Relaxed point defects in Ga2TeSe (Pmma)

Each is one defect in a periodic cell, named by the atoms that it adds and removes. Nearby atoms may have rearranged, and its site needn't be the most stable one. Unless it was free, the lattice is the bulk crystal's, which may come from another functional.

One interstitial Se atom (Ga32Se17Te16, charge -2), loosely relaxed in r2SCAN+rVV10:
65
Lattice="0 7.8442 -6.7574 0 -7.8442 -6.7574 -16.6655 0 0" pbc="T T T"
Se -12.422 0.95 -11.715
Te -6.694 0.037 -11.353
Te -1.646 0.036 -11.35
Ga -13.833 -0.713 -10.873
Ga -11.396 -0.974 -10.714
Te -14.932 -3.859 -9.044
Te -10.038 -3.885 -9.038
Ga -5.39 -3.9 -9.032
Ga -2.954 -3.901 -9.031
Ga -5.389 0.023 -9.034
Ga -2.95 0.025 -9.031
Te -14.895 3.942 -8.988
Te -10.095 3.943 -8.974
Ga -5.386 3.968 -9.024
Ga -2.951 3.968 -9.026
Te -9.77 -0.022 -8.862
Te -15.231 -0.016 -8.807
Se -6.503 -5.856 -7.965
Se -1.835 -5.855 -7.965
Se -6.493 -1.94 -7.959
Se -1.85 -1.941 -7.958
Se -6.493 1.991 -7.964
Se -1.847 1.992 -7.96
Se -6.514 5.922 -7.957
Se -1.823 5.921 -7.957
Ga -13.705 1.908 -7.826
Ga -11.27 1.881 -7.844
Ga -13.708 -1.903 -7.714
Ga -11.236 -1.899 -7.713
Ga -13.699 5.939 -7.726
Ga -11.283 5.935 -7.694
Ga -13.722 -5.76 -7.593
Ga -11.27 -5.768 -7.585
Ga -5.386 -5.825 -5.761
Ga -2.95 -5.823 -5.76
Se -15.273 -5.407 -5.786
Se -9.721 -5.395 -5.778
Ga -5.383 -1.933 -5.754
Ga -2.955 -1.934 -5.751
Ga -5.384 1.992 -5.763
Ga -2.959 1.988 -5.761
Ga -5.384 5.91 -5.765
Ga -2.955 5.909 -5.765
Se -15.043 5.735 -5.679
Se -14.845 1.943 -5.623
Se -10.135 1.929 -5.631
Se -9.972 5.756 -5.648
Se -14.829 -1.844 -5.502
Se -10.15 -1.847 -5.492
Ga -13.73 -3.944 -4.653
Ga -11.258 -3.93 -4.634
Te -6.712 -3.876 -4.563
Te -1.622 -3.875 -4.563
Te -6.707 0.035 -4.585
Te -1.627 0.034 -4.586
Ga -13.699 3.92 -4.614
Ga -11.255 3.899 -4.627
Te -6.704 3.947 -4.584
Te -1.638 3.945 -4.584
Ga -13.699 0.072 -4.499
Ga -11.278 0.068 -4.491
Ga -5.388 0.03 -2.271
Ga -2.947 0.029 -2.272
Te -14.937 0.094 -2.146
Te -10.051 0.087 -2.13

One interstitial Se atom (Ga32Se17Te16, charge -4), relaxed in r2SCAN+rVV10:
65
Lattice="0 7.8442 -6.7574 0 -7.8442 -6.7574 -16.6655 0 0" pbc="T T T"
Se -4.077 1.197 -12.058
Te -1.218 -0.197 -11.351
Te -7.146 -0.4 -11.221
Ga -11.34 -0.081 -11.054
Ga -13.776 0.059 -11.102
Ga -2.749 -3.968 -9.302
Ga -2.853 -0.05 -9.334
Ga -2.913 3.913 -9.267
Ga -5.321 -0.101 -9.238
Ga -5.349 3.839 -9.165
Te -9.674 -4.106 -8.996
Te -15.361 0.24 -8.993
Ga -5.161 -4.047 -8.868
Te -14.983 -3.676 -8.819
Te -15.052 4.011 -8.827
Te -10.136 -0.322 -8.739
Te -10.021 3.734 -8.738
Se -6.662 -5.956 -8.117
Se -1.676 -5.837 -8.113
Se -6.379 1.857 -8.051
Se -1.912 1.938 -8.117
Se -1.932 5.911 -8.07
Se -6.343 -2.057 -7.981
Se -1.863 -1.974 -8.035
Se -6.346 5.836 -7.989
Ga -11.184 -5.86 -7.731
Ga -13.594 -5.597 -7.692
Ga -11.398 1.704 -7.675
Ga -13.81 1.93 -7.706
Ga -11.298 5.79 -7.7
Ga -13.7 5.95 -7.704
Ga -13.68 -1.453 -7.552
Ga -11.498 -2.664 -7.382
Ga -3.462 -4.722 -6.549
Ga -2.901 1.926 -5.875
Ga -5.252 -2.13 -5.785
Ga -2.821 -2.035 -5.763
Ga -5.309 1.882 -5.811
Ga -2.87 6.024 -5.776
Ga -6.282 -6.103 -5.704
Ga -5.33 5.865 -5.705
Se -14.737 -5.797 -5.514
Se -10.244 1.858 -5.495
Se -10.282 5.815 -5.47
Se -14.753 5.897 -5.492
Se -10.255 -5.921 -5.427
Se -14.792 1.959 -5.43
Se -10.063 -2.006 -5.333
Se -14.948 -1.907 -5.347
Te -1.511 3.908 -4.886
Te -1.447 -3.996 -4.667
Te -1.564 0.027 -4.664
Te -6.931 -3.835 -4.57
Te -6.629 -0.083 -4.646
Te -6.597 3.803 -4.606
Ga -13.716 -3.823 -4.405
Ga -11.284 -0.101 -4.378
Ga -11.276 -3.912 -4.335
Ga -13.725 -0.018 -4.346
Ga -11.266 3.816 -4.333
Ga -13.7 3.947 -4.342
Ga -5.328 -0.003 -2.307
Ga -2.884 0.121 -2.34
Te -9.932 -0.118 -2.069
Te -14.957 0.161 -1.998

One interstitial Se atom (Ga32Se17Te16, charge -1, atomic moments summing to 0.6 μB), relaxed in r2SCAN+rVV10:
65
Lattice="0 7.8442 -6.7574 0 -7.8442 -6.7574 -16.6655 0 0" pbc="T T T"
Se -12.293 0.785 -11.631
Ga -14.501 0.144 -11.357
Te -6.677 0.023 -11.326
Te -1.702 0.034 -11.32
Ga -11.256 -1.062 -10.676
Te -10.005 -3.945 -9.029
Ga -5.389 -3.915 -8.993
Ga -2.956 -3.907 -9.003
Te -14.912 -3.842 -9.024
Ga -5.397 0.023 -8.991
Ga -2.961 0.021 -8.975
Te -10.104 3.919 -8.988
Te -14.906 3.956 -9.024
Ga -5.39 3.954 -8.993
Ga -2.958 3.953 -8.985
Te -15.24 0.012 -8.85
Te -9.681 -0.019 -8.82
Se -6.518 -5.868 -7.939
Se -1.836 -5.859 -7.937
Se -6.495 -1.952 -7.929
Ga -13.611 -1.857 -7.853
Se -1.85 -1.948 -7.925
Ga -11.265 1.85 -7.856
Se -6.498 1.99 -7.921
Se -1.843 1.989 -7.925
Se -6.517 5.915 -7.941
Se -1.828 5.914 -7.937
Ga -13.7 1.92 -7.85
Ga -13.681 -5.797 -7.694
Ga -11.154 -1.925 -7.742
Ga -13.708 5.942 -7.729
Ga -11.285 5.901 -7.686
Ga -11.232 -5.823 -7.574
Ga -2.978 -5.824 -5.751
Se -15.249 -5.608 -5.756
Se -9.686 -5.447 -5.783
Ga -5.402 -5.833 -5.741
Ga -5.393 -1.938 -5.723
Ga -2.972 -1.923 -5.728
Ga -5.382 1.979 -5.722
Ga -2.957 1.986 -5.725
Se -9.904 5.7 -5.683
Se -15.067 5.832 -5.672
Ga -5.389 5.891 -5.75
Ga -2.964 5.887 -5.75
Se -14.786 -1.876 -5.637
Se -10.161 1.909 -5.627
Se -14.814 2.012 -5.636
Se -10.153 -1.874 -5.496
Ga -11.211 -3.974 -4.657
Ga -13.693 -3.926 -4.658
Te -6.716 0.025 -4.556
Te -1.629 0.029 -4.56
Ga -11.224 3.896 -4.614
Te -1.636 3.945 -4.552
Ga -13.675 4.019 -4.606
Te -6.708 -3.883 -4.53
Te -1.663 -3.878 -4.543
Ga -11.286 0.042 -4.495
Ga -13.704 0.071 -4.546
Te -6.695 3.937 -4.547
Ga -5.392 0.029 -2.246
Ga -2.951 0.028 -2.247
Te -14.955 0.074 -2.199
Te -10.053 0.043 -2.141

Ga in place of one Te atom (Ga33Se16Te15, charge +1), relaxed in r2SCAN+rVV10:
64
Lattice="0 7.8442 -6.7574 0 -7.8442 -6.7574 -16.6655 0 0" pbc="T T T"
Ga -13.8 0.006 -11.381
Te -6.686 -0.001 -11.388
Te -1.628 0.002 -11.366
Ga -11.338 -0.001 -11.327
Ga -5.386 -3.916 -9.074
Ga -2.943 -3.915 -9.076
Ga -5.394 0.002 -9.061
Ga -2.959 -0.001 -9.064
Ga -5.385 3.915 -9.073
Ga -2.943 3.918 -9.078
Ga -14.361 -0.005 -9.03
Te -10.005 -0.011 -8.972
Te -9.977 -3.899 -8.91
Te -15.082 -3.686 -8.894
Te -15.081 3.689 -8.888
Te -9.98 3.895 -8.913
Se -6.495 -5.877 -8.003
Se -1.833 -5.874 -8.003
Se -6.502 -1.961 -8.001
Se -1.832 -1.949 -8
Se -6.505 1.962 -7.998
Se -1.834 1.95 -8.004
Se -6.493 5.878 -8.004
Se -1.831 5.876 -8.002
Ga -13.774 -5.786 -7.779
Ga -11.336 -5.85 -7.777
Ga -13.773 5.793 -7.777
Ga -11.335 5.846 -7.776
Ga -11.256 -1.942 -7.7
Ga -11.242 1.924 -7.708
Ga -13.697 -1.888 -7.467
Ga -13.684 1.903 -7.473
Ga -5.38 -5.875 -5.805
Ga -2.944 -5.878 -5.802
Ga -5.383 -1.969 -5.805
Ga -2.953 -1.967 -5.804
Ga -5.383 1.972 -5.804
Ga -2.953 1.966 -5.806
Ga -5.38 5.875 -5.805
Ga -2.944 5.882 -5.801
Se -10.195 -5.871 -5.59
Se -14.878 -5.843 -5.6
Se -14.877 5.849 -5.6
Se -10.197 5.868 -5.589
Se -10.171 -1.959 -5.495
Se -10.179 1.95 -5.494
Se -14.865 -1.974 -5.377
Se -14.861 1.974 -5.387
Te -6.704 -3.922 -4.622
Te -1.628 -3.92 -4.629
Te -6.679 0.002 -4.623
Te -1.654 -0.001 -4.621
Te -6.706 3.924 -4.622
Te -1.631 3.921 -4.629
Ga -11.287 -3.949 -4.469
Ga -11.287 3.946 -4.465
Ga -13.722 -4.001 -4.405
Ga -13.726 0.001 -4.352
Ga -11.291 -0.008 -4.423
Ga -13.723 4.004 -4.41
Ga -5.388 0.001 -2.301
Ga -2.946 0 -2.297
Te -15.086 0.002 -2.106
Te -10 -0.002 -2.115

Ga in place of one Te atom (Ga33Se16Te15, charge +3), relaxed in r2SCAN+rVV10:
64
Lattice="0 7.8442 -6.7574 0 -7.8442 -6.7574 -16.6655 0 0" pbc="T T T"
Ga -13.668 0 -11.464
Te -6.756 0 -11.396
Te -1.708 0 -11.392
Ga -11.16 0 -11.26
Ga -5.447 -3.915 -9.082
Ga -3.005 -3.909 -9.087
Ga -5.443 0 -9.084
Ga -3.007 0 -9.08
Ga -5.447 3.915 -9.082
Ga -3.005 3.909 -9.087
Te -9.858 -3.969 -8.852
Te -15.154 -3.876 -8.896
Ga -13.013 0 -8.869
Te -15.154 3.876 -8.896
Te -9.859 3.97 -8.852
Te -10.16 0 -8.785
Se -6.545 -5.878 -8.017
Se -1.92 -5.879 -8.018
Se -6.552 -1.953 -8.017
Se -1.891 -1.954 -8.022
Se -6.552 1.954 -8.017
Se -1.891 1.954 -8.022
Se -6.545 5.878 -8.017
Se -1.92 5.88 -8.018
Ga -13.775 -5.859 -7.743
Ga -11.331 -5.867 -7.71
Ga -13.776 5.859 -7.743
Ga -11.331 5.867 -7.709
Ga -13.657 -2.186 -7.631
Ga -13.657 2.186 -7.631
Ga -11.198 -2.186 -7.536
Ga -11.198 2.185 -7.536
Ga -5.45 -5.882 -5.815
Ga -3.009 -5.879 -5.812
Ga -5.436 -1.962 -5.823
Ga -3.003 -1.966 -5.829
Ga -5.436 1.962 -5.823
Ga -3.002 1.965 -5.829
Ga -5.45 5.881 -5.816
Ga -3.009 5.879 -5.811
Se -14.855 -5.881 -5.465
Se -10.195 -5.851 -5.496
Se -14.857 -1.938 -5.544
Se -14.857 1.938 -5.544
Se -14.855 5.881 -5.465
Se -10.194 5.852 -5.497
Se -10.106 -1.968 -5.393
Se -10.106 1.968 -5.393
Te -6.743 -3.915 -4.639
Te -1.7 -3.92 -4.643
Te -6.728 0 -4.642
Te -1.719 -0.001 -4.637
Te -6.743 3.916 -4.639
Te -1.7 3.92 -4.643
Ga -13.733 -3.895 -4.403
Ga -13.719 0 -4.448
Ga -11.28 0 -4.375
Ga -13.732 3.895 -4.403
Ga -11.281 -3.909 -4.346
Ga -11.281 3.909 -4.346
Ga -5.453 0 -2.32
Ga -3.006 0 -2.323
Te -15.091 0 -2.146
Te -9.991 0 -2.057

Ga in place of one Te atom (Ga33Se16Te15, charge -1), relaxed in r2SCAN+rVV10:
64
Lattice="0 7.8442 -6.7574 0 -7.8442 -6.7574 -16.6655 0 0" pbc="T T T"
Te -6.699 0 -11.373
Te -1.599 0 -11.358
Ga -11.392 0 -11.271
Ga -13.858 0 -11.206
Ga -5.374 -3.917 -9.068
Ga -2.931 -3.92 -9.073
Ga -5.384 0 -9.059
Ga -2.945 0 -9.058
Ga -5.373 3.917 -9.068
Ga -2.93 3.92 -9.072
Te -15.071 -3.923 -8.884
Te -9.943 -3.904 -8.883
Ga -14.426 0 -8.886
Te -10.131 0 -8.875
Te -15.07 3.923 -8.885
Te -9.943 3.904 -8.883
Se -6.479 -5.881 -7.992
Se -1.828 -5.883 -7.992
Se -6.492 -1.96 -7.994
Se -1.815 -1.953 -7.997
Se -6.492 1.961 -7.994
Se -1.815 1.952 -7.996
Se -6.479 5.881 -7.992
Se -1.827 5.883 -7.992
Ga -11.281 -5.85 -7.714
Ga -13.707 -5.835 -7.729
Ga -11.403 -2.029 -7.67
Ga -13.855 -1.946 -7.665
Ga -13.855 1.947 -7.664
Ga -11.403 2.029 -7.67
Ga -13.707 5.835 -7.729
Ga -11.281 5.851 -7.714
Ga -5.364 -5.888 -5.789
Ga -2.935 -5.887 -5.788
Ga -5.364 -1.963 -5.8
Ga -2.936 -1.961 -5.795
Ga -5.364 1.964 -5.8
Ga -2.936 1.961 -5.795
Ga -5.363 5.888 -5.789
Ga -2.935 5.887 -5.788
Se -14.852 -5.847 -5.566
Se -14.852 5.848 -5.566
Se -10.169 -5.874 -5.519
Se -10.174 -1.963 -5.5
Se -10.173 1.964 -5.5
Se -10.169 5.874 -5.519
Se -14.86 -1.986 -5.425
Se -14.86 1.986 -5.425
Te -6.689 -3.922 -4.622
Te -1.611 -3.924 -4.624
Te -6.685 0 -4.621
Te -1.617 0 -4.615
Te -6.689 3.922 -4.622
Te -1.611 3.924 -4.625
Ga -13.723 0 -4.453
Ga -11.284 0 -4.451
Ga -13.729 -3.952 -4.411
Ga -11.281 -3.927 -4.427
Ga -11.281 3.927 -4.427
Ga -13.729 3.952 -4.41
Ga -5.377 0 -2.303
Ga -2.94 0 -2.301
Te -14.97 0 -2.114
Te -9.992 0 -2.118

Ga in place of one Te atom (Ga33Se16Te15, charge -3), loosely relaxed in r2SCAN+rVV10:
64
Lattice="0 7.8442 -6.7574 0 -7.8442 -6.7574 -16.6655 0 0" pbc="T T T"
Te -6.679 0 -11.359
Te -1.523 0 -11.361
Ga -11.423 0 -11.174
Ga -13.911 0 -10.775
Ga -5.365 -3.926 -9.079
Ga -2.919 -3.918 -9.069
Ga -5.317 0 -9.063
Ga -2.862 0 -9.06
Ga -5.365 3.926 -9.079
Ga -2.919 3.918 -9.069
Te -14.966 -3.895 -8.872
Te -9.96 -3.891 -8.876
Ga -15.582 0 -8.904
Te -9.954 0 -8.891
Te -14.966 3.895 -8.872
Te -9.96 3.891 -8.876
Se -6.476 -5.883 -7.985
Se -1.824 -5.891 -7.994
Se -6.462 -1.952 -8.005
Se -1.78 -1.972 -7.987
Se -6.462 1.952 -8.006
Se -1.78 1.972 -7.987
Se -6.476 5.883 -7.985
Se -1.824 5.891 -7.995
Ga -13.909 -1.554 -7.907
Ga -13.909 1.554 -7.906
Ga -11.259 -5.855 -7.69
Ga -13.679 -5.822 -7.684
Ga -11.437 -1.924 -7.73
Ga -11.437 1.924 -7.73
Ga -13.679 5.822 -7.684
Ga -11.259 5.855 -7.691
Ga -5.348 -5.884 -5.782
Ga -2.914 -5.914 -5.774
Ga -5.363 -1.965 -5.794
Ga -2.931 -1.978 -5.796
Ga -5.363 1.965 -5.795
Ga -2.931 1.977 -5.796
Ga -5.347 5.884 -5.782
Ga -2.914 5.914 -5.774
Se -14.77 -5.856 -5.514
Se -10.155 -5.874 -5.492
Se -14.789 -1.95 -5.497
Se -10.17 -1.95 -5.526
Se -14.789 1.95 -5.497
Se -10.17 1.95 -5.526
Se -14.77 5.857 -5.514
Se -10.155 5.874 -5.492
Te -6.711 -3.925 -4.627
Te -1.587 -3.924 -4.623
Te -6.702 0 -4.624
Te -1.611 0 -4.623
Te -6.711 3.925 -4.627
Te -1.588 3.924 -4.624
Ga -11.279 0 -4.452
Ga -13.72 -3.904 -4.44
Ga -11.275 -3.908 -4.437
Ga -13.724 0 -4.449
Ga -13.721 3.904 -4.439
Ga -11.276 3.908 -4.438
Ga -5.376 0 -2.306
Ga -2.934 0 -2.312
Te -14.925 0 -2.078
Te -9.964 0 -2.118

Ga in place of one Te atom (Ga33Se16Te15, charge +2, atomic moments summing to 0.5 μB), relaxed in r2SCAN+rVV10:
64
Lattice="0 7.8442 -6.7574 0 -7.8442 -6.7574 -16.6655 0 0" pbc="T T T"
Ga -11.205 0 -11.471
Ga -13.65 0 -11.429
Te -6.753 0 -11.378
Te -1.675 0 -11.376
Ga -5.436 -3.909 -9.058
Ga -2.995 -3.915 -9.073
Ga -5.438 0 -9.068
Ga -2.998 0 -9.075
Ga -5.436 3.909 -9.058
Ga -2.995 3.915 -9.073
Te -9.915 -3.938 -8.905
Te -15.118 -3.846 -8.867
Ga -13.324 0 -8.905
Te -10.24 0 -8.916
Te -15.118 3.845 -8.867
Te -9.915 3.938 -8.904
Se -6.538 -5.873 -7.996
Se -1.895 -5.88 -8.002
Se -6.555 -1.952 -7.999
Se -1.878 -1.955 -8.011
Se -6.555 1.952 -7.999
Se -1.878 1.955 -8.011
Se -6.538 5.873 -7.996
Se -1.895 5.881 -8.002
Ga -13.755 -5.854 -7.707
Ga -11.313 -5.858 -7.739
Ga -13.755 5.854 -7.707
Ga -11.313 5.858 -7.739
Ga -11.222 -2.094 -7.609
Ga -11.221 2.093 -7.61
Ga -13.678 -2.124 -7.533
Ga -13.677 2.124 -7.533
Ga -5.429 -5.89 -5.796
Ga -2.993 -5.888 -5.798
Ga -5.423 -1.957 -5.812
Ga -2.994 -1.96 -5.82
Ga -5.423 1.957 -5.812
Ga -2.994 1.96 -5.819
Ga -5.428 5.891 -5.796
Ga -2.992 5.888 -5.798
Se -10.115 -5.819 -5.575
Se -10.115 5.818 -5.575
Se -14.87 -5.876 -5.488
Se -14.86 -1.956 -5.451
Se -14.86 1.956 -5.452
Se -14.87 5.877 -5.488
Se -10.131 -1.955 -5.446
Se -10.131 1.956 -5.446
Te -6.726 -3.915 -4.622
Te -1.693 -3.919 -4.628
Te -6.73 0 -4.626
Te -1.701 0 -4.619
Te -6.725 3.916 -4.622
Te -1.693 3.919 -4.628
Ga -13.728 -3.952 -4.385
Ga -11.279 -3.932 -4.428
Ga -13.726 0 -4.372
Ga -11.286 0 -4.39
Ga -11.279 3.932 -4.428
Ga -13.728 3.953 -4.384
Ga -5.446 0 -2.302
Ga -3.002 0 -2.304
Te -15.088 0 -2.09
Te -9.972 0 -2.097

Ga in place of one Te atom (Ga33Se16Te15, charge -2, atomic moments summing to 0.5 μB), relaxed in r2SCAN+rVV10:
64
Lattice="0 7.8442 -6.7574 0 -7.8442 -6.7574 -16.6655 0 0" pbc="T T T"
Te -6.672 0 -11.354
Te -1.529 0 -11.351
Ga -11.459 0 -11.23
Ga -13.937 0 -11.053
Ga -5.33 -3.922 -9.069
Ga -2.885 -3.917 -9.062
Ga -5.323 0 -9.055
Ga -2.875 0 -9.055
Ga -5.33 3.922 -9.068
Ga -2.885 3.917 -9.062
Te -15.055 -3.934 -8.893
Te -9.979 -3.886 -8.887
Ga -15.051 0 -8.914
Te -10.109 0 -8.891
Te -15.055 3.934 -8.893
Te -9.98 3.886 -8.886
Se -6.44 -5.882 -7.979
Se -1.795 -5.886 -7.978
Se -6.446 -1.959 -7.993
Se -1.763 -1.957 -7.985
Se -6.446 1.959 -7.993
Se -1.763 1.957 -7.986
Se -6.44 5.882 -7.979
Se -1.794 5.886 -7.978
Ga -13.938 -1.791 -7.769
Ga -13.938 1.791 -7.769
Ga -11.282 -5.853 -7.711
Ga -13.704 -5.83 -7.73
Ga -11.473 -1.98 -7.705
Ga -11.473 1.98 -7.705
Ga -13.704 5.831 -7.731
Ga -11.282 5.853 -7.71
Ga -5.327 -5.893 -5.771
Ga -2.894 -5.905 -5.766
Ga -5.33 -1.964 -5.791
Ga -2.9 -1.968 -5.793
Ga -5.33 1.964 -5.791
Ga -2.9 1.967 -5.793
Ga -5.327 5.893 -5.771
Ga -2.894 5.905 -5.767
Se -14.838 -5.84 -5.573
Se -14.837 5.84 -5.573
Se -10.192 -5.879 -5.505
Se -14.857 -1.972 -5.45
Se -10.207 -1.956 -5.522
Se -14.857 1.972 -5.45
Se -10.207 1.956 -5.522
Se -10.192 5.879 -5.505
Te -6.667 -3.921 -4.615
Te -1.576 -3.924 -4.619
Te -6.655 0 -4.61
Te -1.588 -0.001 -4.614
Te -6.667 3.921 -4.615
Te -1.576 3.924 -4.62
Ga -11.309 0 -4.455
Ga -13.746 -3.934 -4.431
Ga -11.302 -3.918 -4.437
Ga -13.751 0 -4.446
Ga -13.745 3.934 -4.431
Ga -11.302 3.918 -4.438
Ga -5.332 0 -2.295
Ga -2.894 0 -2.298
Te -14.972 0 -2.096
Te -9.996 0 -2.128

Ga in place of one Se atom (Ga33Se15Te16, charge +1), loosely relaxed in r2SCAN+rVV10:
64
Lattice="0 7.8442 -6.7574 0 -7.8442 -6.7574 -16.6655 0 0" pbc="T T T"
Te -6.665 0.001 -11.407
Te -1.575 0.035 -11.43
Ga -13.881 -0.219 -11.32
Ga -11.419 -0.082 -11.173
Ga -5.351 -3.912 -9.085
Ga -2.919 -3.907 -9.086
Ga -5.328 0.026 -9.108
Ga -2.883 0.035 -9.092
Ga -5.33 3.931 -9.094
Ga -2.886 3.923 -9.086
Te -15.101 -0.031 -8.907
Te -10.058 -0.021 -8.881
Te -15.115 3.897 -8.901
Te -10.055 3.889 -8.89
Te -15.093 -3.966 -8.806
Te -9.983 -3.924 -8.83
Se -6.471 -5.872 -8.02
Se -1.809 -5.87 -8.013
Se -6.433 -1.931 -8.025
Se -1.79 -1.943 -8.037
Se -6.447 1.972 -8.028
Se -1.774 1.976 -8.005
Se -6.438 5.891 -8.022
Se -1.786 5.898 -8.034
Ga -13.604 -5.909 -7.946
Ga -13.767 -1.953 -7.702
Ga -11.342 -1.97 -7.663
Ga -13.773 1.936 -7.736
Ga -11.347 1.936 -7.675
Ga -13.763 5.799 -7.697
Ga -11.34 5.827 -7.668
Ga -11.189 -5.913 -7.629
Ga -5.369 -5.867 -5.817
Ga -2.944 -5.866 -5.828
Ga -5.331 -1.963 -5.819
Ga -2.9 -1.945 -5.837
Ga -5.347 1.973 -5.823
Ga -2.926 1.975 -5.819
Ga -5.326 5.897 -5.822
Ga -2.892 5.886 -5.835
Se -10.239 -1.978 -5.469
Se -14.954 -1.803 -5.504
Se -14.892 1.926 -5.497
Se -10.201 1.925 -5.486
Se -14.946 5.66 -5.498
Se -10.232 5.834 -5.476
Se -10.277 -5.913 -5.401
Ga -14.846 -5.926 -5.299
Te -1.582 -3.927 -4.663
Te -6.655 0.005 -4.651
Te -6.671 -3.903 -4.635
Ga -13.906 -3.777 -4.557
Te -1.612 0.014 -4.639
Te -6.655 3.935 -4.644
Te -1.606 3.928 -4.635
Ga -11.437 -3.908 -4.417
Ga -13.74 0.034 -4.433
Ga -11.306 -0.013 -4.388
Ga -13.735 3.817 -4.43
Ga -11.298 3.868 -4.387
Ga -5.351 0.018 -2.332
Ga -2.919 0.013 -2.327
Te -9.988 -0.062 -2.078
Te -15.083 -0.02 -2.037

Ga in place of one Se atom (Ga33Se15Te16, charge +3), relaxed in r2SCAN+rVV10:
64
Lattice="0 7.8442 -6.7574 0 -7.8442 -6.7574 -16.6655 0 0" pbc="T T T"
Ga -16.061 1.857 -11.901
Te -6.671 -0.027 -11.412
Te -1.628 0.043 -11.448
Ga -11.264 0.014 -11.204
Ga -13.715 -0.207 -11.118
Ga -5.337 -3.925 -9.085
Ga -2.899 -3.929 -9.092
Ga -5.326 -0.004 -9.132
Ga -5.323 3.897 -9.117
Ga -2.883 0.019 -9.042
Ga -2.875 3.872 -9.044
Te -10.007 -3.908 -8.866
Te -15.113 0.007 -8.895
Te -10.022 -0.004 -8.874
Te -15.107 3.895 -8.914
Te -10.006 3.907 -8.859
Te -15.111 -3.962 -8.791
Se -6.472 -5.897 -8.06
Se -1.749 5.857 -8.054
Se -1.786 -5.904 -8.022
Se -1.757 -1.962 -8.049
Se -6.416 -1.949 -8.025
Se -6.415 1.945 -8.045
Se -1.733 1.946 -7.994
Se -6.412 5.86 -8.043
Ga -13.64 -5.907 -7.861
Ga -11.206 -5.897 -7.65
Ga -13.755 -1.982 -7.699
Ga -11.332 -1.956 -7.692
Ga -11.336 1.948 -7.68
Ga -13.76 1.957 -7.692
Ga -13.758 5.88 -7.696
Ga -11.333 5.863 -7.703
Ga -5.423 -5.898 -5.851
Ga -3.016 -5.882 -5.901
Ga -2.877 -1.895 -5.873
Ga -2.882 5.802 -5.885
Ga -5.322 -1.984 -5.822
Ga -5.318 1.949 -5.839
Ga -2.896 1.958 -5.805
Ga -5.323 5.896 -5.839
Se -10.135 -5.898 -5.476
Se -14.899 -1.91 -5.481
Se -10.224 -1.936 -5.495
Se -14.944 1.951 -5.508
Se -10.213 1.959 -5.491
Se -14.909 5.822 -5.483
Se -10.251 5.863 -5.493
Te -1.602 -3.987 -4.695
Te -6.661 -3.916 -4.651
Te -6.63 -0.012 -4.666
Te -6.615 3.922 -4.662
Te -1.551 -0.001 -4.637
Te -1.561 3.914 -4.636
Ga -11.215 -3.942 -4.449
Ga -11.327 0.025 -4.408
Ga -13.768 0.071 -4.418
Ga -13.776 3.838 -4.418
Ga -11.335 3.895 -4.41
Ga -13.655 -3.658 -4.333
Ga -5.334 -0.009 -2.355
Ga -2.898 -0.03 -2.349
Te -9.999 -0.033 -2.113
Te -15.115 0.01 -2.041

Ga in place of one Se atom (Ga33Se15Te16, charge -1), relaxed in r2SCAN+rVV10:
64
Lattice="0 7.8442 -6.7574 0 -7.8442 -6.7574 -16.6655 0 0" pbc="T T T"
Te -6.692 0.002 -11.391
Te -1.602 0.007 -11.393
Ga -11.391 -0.061 -11.154
Ga -13.852 -0.062 -11.149
Ga -5.377 -3.926 -9.082
Ga -2.938 -3.923 -9.085
Ga -5.37 0.002 -9.077
Ga -2.93 0.004 -9.072
Ga -5.376 3.922 -9.085
Ga -2.933 3.918 -9.084
Te -15.045 -3.875 -8.986
Te -9.946 -3.928 -8.89
Te -9.96 -0.008 -8.874
Te -9.946 3.921 -8.874
Te -15.039 -0.04 -8.79
Te -15.048 3.955 -8.792
Se -6.487 -5.883 -8.002
Se -1.821 -5.879 -8.003
Se -6.474 -1.96 -8.004
Se -1.829 -1.964 -8.007
Se -6.479 1.961 -8.005
Se -1.821 1.963 -8.005
Se -6.477 5.883 -8.002
Se -1.832 5.883 -8.006
Ga -13.855 -5.88 -7.799
Ga -11.402 -5.877 -7.792
Ga -13.709 -2.011 -7.684
Ga -11.277 -1.98 -7.707
Ga -13.709 1.96 -7.722
Ga -11.277 1.962 -7.718
Ga -13.709 5.925 -7.687
Ga -11.278 5.88 -7.707
Ga -5.372 -5.875 -5.803
Ga -2.943 -5.876 -5.804
Ga -5.364 -1.974 -5.801
Ga -2.935 -1.974 -5.803
Ga -5.369 1.97 -5.803
Ga -2.945 1.969 -5.807
Ga -5.365 5.882 -5.799
Ga -2.936 5.879 -5.802
Ga -14.439 -5.886 -5.512
Se -10.342 -5.885 -5.517
Se -10.158 -1.974 -5.514
Se -14.852 -1.924 -5.518
Se -14.778 1.957 -5.504
Se -10.16 1.96 -5.517
Se -14.846 5.842 -5.517
Se -10.152 5.891 -5.516
Te -6.711 -3.923 -4.631
Te -1.587 -3.931 -4.633
Te -6.681 -0.001 -4.634
Te -1.629 0.001 -4.633
Te -6.703 3.925 -4.63
Te -1.61 3.92 -4.635
Ga -13.696 -0.022 -4.488
Ga -11.265 -0.015 -4.456
Ga -13.694 3.937 -4.485
Ga -13.855 -3.866 -4.391
Ga -11.392 -3.87 -4.386
Ga -11.26 3.935 -4.446
Ga -5.374 0.003 -2.312
Ga -2.938 0.004 -2.311
Te -15.039 -0.047 -2.226
Te -9.967 0 -2.131
